Relaxed structures: Ni(001) on In2O3(01−12) (corundum structure)

The metal film is strained to fit the substrate, and the learned potential PET-MAD placed it. DFT then relaxed the substrate's upper half and the film's two nearest planes, with the rest of the film rigid.

The interface (36 In, 64 Ni and 54 O atoms), relaxed in r2SCAN+rVV10:
154
Lattice="5.4973 0 0 0 17.3347 0 0 0 28.4318" pbc="T T F"
O 0.818 1.825 5.5
O 1.927 4.714 5.5
O 0.818 7.603 5.5
O 1.927 10.492 5.5
O 0.818 13.381 5.5
O 1.927 16.27 5.5
In 2.625 0.891 5.866
In 0.12 3.78 5.866
In 2.625 6.669 5.866
In 0.12 9.558 5.866
In 2.625 12.447 5.866
In 0.12 15.336 5.866
O 3.861 2.499 6.536
O 4.381 5.388 6.536
O 3.861 8.277 6.536
O 4.381 11.166 6.536
O 3.861 14.055 6.536
O 4.381 16.945 6.536
In 5.479 1.202 7.462
In 2.764 4.092 7.462
In 5.479 6.981 7.462
In 2.764 9.87 7.462
In 5.479 12.759 7.462
In 2.764 15.648 7.462
O 1.924 0.398 7.88
O 0.821 3.287 7.88
O 1.924 6.176 7.88
O 0.821 9.066 7.88
O 1.924 11.955 7.88
O 0.821 14.844 7.88
O 4.673 1.434 9.427
O 3.571 4.324 9.427
O 4.673 7.213 9.427
O 3.571 10.102 9.427
O 4.673 12.991 9.427
O 3.571 15.88 9.427
In 2.747 0.615 9.801
In 0 3.504 9.801
In 2.747 6.393 9.801
In 0 9.283 9.801
In 2.747 12.172 9.801
In 0 15.061 9.801
O 1.629 2.204 10.639
O 1.12 5.093 10.639
O 1.629 7.982 10.639
O 1.12 10.871 10.639
O 1.629 13.76 10.639
O 1.12 16.649 10.639
In 0.007 0.905 11.494
In 2.748 3.789 11.487
In 5.481 6.678 11.467
In 2.754 9.573 11.461
In 5.488 12.456 11.46
In 2.748 15.353 11.486
O 3.57 0.099 11.81
O 4.683 2.973 11.829
O 3.549 5.841 11.815
O 4.677 8.734 11.799
O 3.563 11.638 11.793
O 4.675 14.54 11.799
O 0.762 6.888 13.442
O 1.946 9.809 13.4
O 0.782 12.696 13.402
O 0.818 1.161 13.507
O 1.926 4.023 13.51
O 1.953 15.643 13.472
In 2.683 6.121 13.732
In 0.022 9.026 13.72
In 2.711 11.92 13.714
In 0.038 14.752 13.729
In 2.755 0.347 13.751
In 0 3.22 13.781
O 3.82 7.704 14.528
O 4.364 10.595 14.531
O 3.874 13.486 14.545
O 4.392 16.369 14.529
O 3.898 1.933 14.573
O 4.337 4.831 14.566
In 2.79 9.344 15.434
In 5.454 0.569 15.512
In 2.831 3.549 15.497
In 5.361 6.489 15.478
In 5.409 12.185 15.511
In 2.846 15.087 15.507
O 0.837 8.454 15.715
O 1.888 11.377 15.685
O 0.861 14.232 15.708
O 1.772 5.544 16.008
O 2.091 17.281 15.981
O 0.787 2.64 16.075
Ni 3.222 0.772 17.495
Ni 0.389 14.089 17.535
Ni 5.207 2.009 17.645
Ni 2.661 6.203 17.601
Ni 1.124 8.55 17.603
Ni 2.048 11.42 17.562
Ni 1.869 2.931 17.731
Ni 0.508 5.133 17.655
Ni 1.166 16.918 17.678
Ni 3.928 4.071 17.842
Ni 5.271 10.627 17.808
Ni 3.962 12.753 17.783
Ni 4.527 16.016 17.787
Ni 4.638 7.305 17.86
Ni 3.31 9.4 17.92
Ni 2.563 14.835 17.985
Ni 4.958 0.306 19.42
Ni 1.518 1.328 19.443
Ni 3.58 2.384 19.428
Ni 0.867 6.774 19.419
Ni 0.169 12.254 19.416
Ni 0.152 3.524 19.48
Ni 2.213 4.607 19.453
Ni 4.3 5.679 19.488
Ni 2.9 7.797 19.49
Ni 4.999 8.932 19.501
Ni 1.525 10.044 19.48
Ni 3.604 11.114 19.494
Ni 2.247 13.158 19.465
Ni 4.311 14.349 19.491
Ni 0.837 15.444 19.515
Ni 2.886 16.585 19.471
Ni 3.252 0.808 21.23
Ni 5.313 1.892 21.23
Ni 1.877 2.975 21.23
Ni 3.939 4.059 21.23
Ni 0.503 5.142 21.23
Ni 2.565 6.226 21.23
Ni 4.626 7.309 21.23
Ni 1.19 8.393 21.23
Ni 3.252 9.476 21.23
Ni 5.313 10.559 21.23
Ni 1.877 11.643 21.23
Ni 3.939 12.726 21.23
Ni 0.503 13.81 21.23
Ni 2.565 14.893 21.23
Ni 4.626 15.976 21.23
Ni 1.19 17.06 21.23
Ni 4.97 0.267 22.963
Ni 1.534 1.35 22.963
Ni 3.595 2.434 22.963
Ni 0.16 3.517 22.963
Ni 2.221 4.601 22.963
Ni 4.283 5.684 22.963
Ni 0.847 6.767 22.963
Ni 2.908 7.851 22.963
Ni 4.97 8.934 22.963
Ni 1.534 10.018 22.963
Ni 3.595 11.101 22.963
Ni 0.16 12.184 22.963
Ni 2.221 13.268 22.963
Ni 4.283 14.351 22.963
Ni 0.847 15.435 22.963
Ni 2.908 16.518 22.963

The substrate's slab alone (36 In and 54 O atoms), relaxed in r2SCAN+rVV10:
90
Lattice="5.4973 0 0 0 17.3347 0 0 0 28.4318" pbc="T T F"
O 0.818 1.825 5.5
O 1.927 4.714 5.5
O 0.818 7.603 5.5
O 1.927 10.492 5.5
O 0.818 13.381 5.5
O 1.927 16.27 5.5
In 2.625 0.891 5.866
In 0.12 3.78 5.866
In 2.625 6.669 5.866
In 0.12 9.558 5.866
In 2.625 12.447 5.866
In 0.12 15.336 5.866
O 3.861 2.499 6.536
O 4.381 5.388 6.536
O 3.861 8.277 6.536
O 4.381 11.166 6.536
O 3.861 14.055 6.536
O 4.381 16.945 6.536
In 5.479 1.202 7.462
In 2.764 4.092 7.462
In 5.479 6.981 7.462
In 2.764 9.87 7.462
In 5.479 12.759 7.462
In 2.764 15.648 7.462
O 1.924 0.398 7.88
O 0.821 3.287 7.88
O 1.924 6.176 7.88
O 0.821 9.066 7.88
O 1.924 11.955 7.88
O 0.821 14.844 7.88
O 4.673 1.434 9.427
O 3.571 4.324 9.427
O 4.673 7.213 9.427
O 3.571 10.102 9.427
O 4.673 12.991 9.427
O 3.571 15.88 9.427
In 2.747 0.615 9.801
In 0 3.504 9.801
In 2.747 6.393 9.801
In 0 9.283 9.801
In 2.747 12.172 9.801
In 0 15.061 9.801
O 1.629 2.204 10.639
O 1.12 5.093 10.639
O 1.629 7.982 10.639
O 1.12 10.871 10.639
O 1.629 13.76 10.639
O 1.12 16.649 10.639
In 5.496 0.904 11.472
In 2.748 3.793 11.472
In 5.496 6.682 11.472
In 2.748 9.571 11.472
In 5.496 12.46 11.472
In 2.748 15.35 11.472
O 3.57 0.084 11.845
O 4.673 2.974 11.845
O 3.57 5.862 11.845
O 4.673 8.752 11.845
O 3.57 11.641 11.845
O 4.673 14.53 11.845
O 0.82 1.12 13.392
O 1.925 4.009 13.392
O 0.82 6.898 13.392
O 1.925 9.787 13.392
O 0.82 12.676 13.392
O 1.925 15.565 13.392
In 2.763 0.316 13.81
In 5.479 3.205 13.81
In 2.763 6.094 13.81
In 5.479 8.983 13.81
In 2.763 11.872 13.81
In 5.479 14.761 13.81
O 3.861 1.908 14.735
O 4.38 4.797 14.736
O 3.861 7.686 14.735
O 4.38 10.575 14.736
O 3.861 13.465 14.735
O 4.38 16.354 14.736
In 0.119 0.627 15.405
In 2.625 3.516 15.405
In 0.119 6.405 15.405
In 2.625 9.294 15.405
In 0.119 12.184 15.405
In 2.625 15.073 15.405
O 0.817 2.584 15.771
O 1.927 5.473 15.771
O 0.817 8.362 15.771
O 1.927 11.251 15.771
O 0.817 14.14 15.771
O 1.927 17.029 15.771

The strained film alone (64 Ni atoms), relaxed in r2SCAN+rVV10:
64
Lattice="5.4973 0 0 0 17.3347 0 0 0 28.4318" pbc="T T F"
Ni 0.935 0.041 18.049
Ni 2.996 1.125 18.049
Ni 5.058 2.208 18.049
Ni 1.622 3.291 18.049
Ni 3.683 4.375 18.049
Ni 0.247 5.458 18.049
Ni 2.309 6.542 18.049
Ni 4.37 7.625 18.049
Ni 0.935 8.708 18.049
Ni 2.996 9.792 18.049
Ni 5.058 10.875 18.049
Ni 1.622 11.959 18.049
Ni 3.683 13.042 18.049
Ni 0.247 14.126 18.049
Ni 2.309 15.209 18.049
Ni 4.37 16.292 18.049
Ni 4.714 0.583 19.735
Ni 1.278 1.666 19.735
Ni 3.34 2.75 19.735
Ni 5.401 3.833 19.735
Ni 1.965 4.917 19.735
Ni 4.027 6 19.735
Ni 0.591 7.083 19.735
Ni 2.652 8.167 19.735
Ni 4.714 9.25 19.735
Ni 1.278 10.334 19.735
Ni 3.34 11.417 19.735
Ni 5.401 12.501 19.735
Ni 1.965 13.584 19.735
Ni 4.027 14.667 19.735
Ni 0.591 15.751 19.735
Ni 2.652 16.834 19.735
Ni 0.934 0.041 21.508
Ni 2.995 1.124 21.508
Ni 5.057 2.207 21.508
Ni 1.621 3.291 21.508
Ni 3.683 4.374 21.508
Ni 0.247 5.458 21.508
Ni 2.308 6.541 21.508
Ni 4.37 7.624 21.508
Ni 0.934 8.708 21.508
Ni 2.995 9.791 21.508
Ni 5.057 10.875 21.508
Ni 1.621 11.958 21.508
Ni 3.683 13.041 21.508
Ni 0.247 14.125 21.508
Ni 2.308 15.208 21.508
Ni 4.37 16.292 21.508
Ni 4.713 0.582 23.242
Ni 1.278 1.666 23.242
Ni 3.339 2.749 23.242
Ni 5.401 3.832 23.242
Ni 1.965 4.916 23.242
Ni 4.026 5.999 23.242
Ni 0.59 7.083 23.242
Ni 2.652 8.166 23.242
Ni 4.713 9.249 23.242
Ni 1.278 10.333 23.242
Ni 3.339 11.416 23.242
Ni 5.401 12.5 23.242
Ni 1.965 13.583 23.242
Ni 4.026 14.667 23.242
Ni 0.59 15.75 23.242
Ni 2.652 16.834 23.242
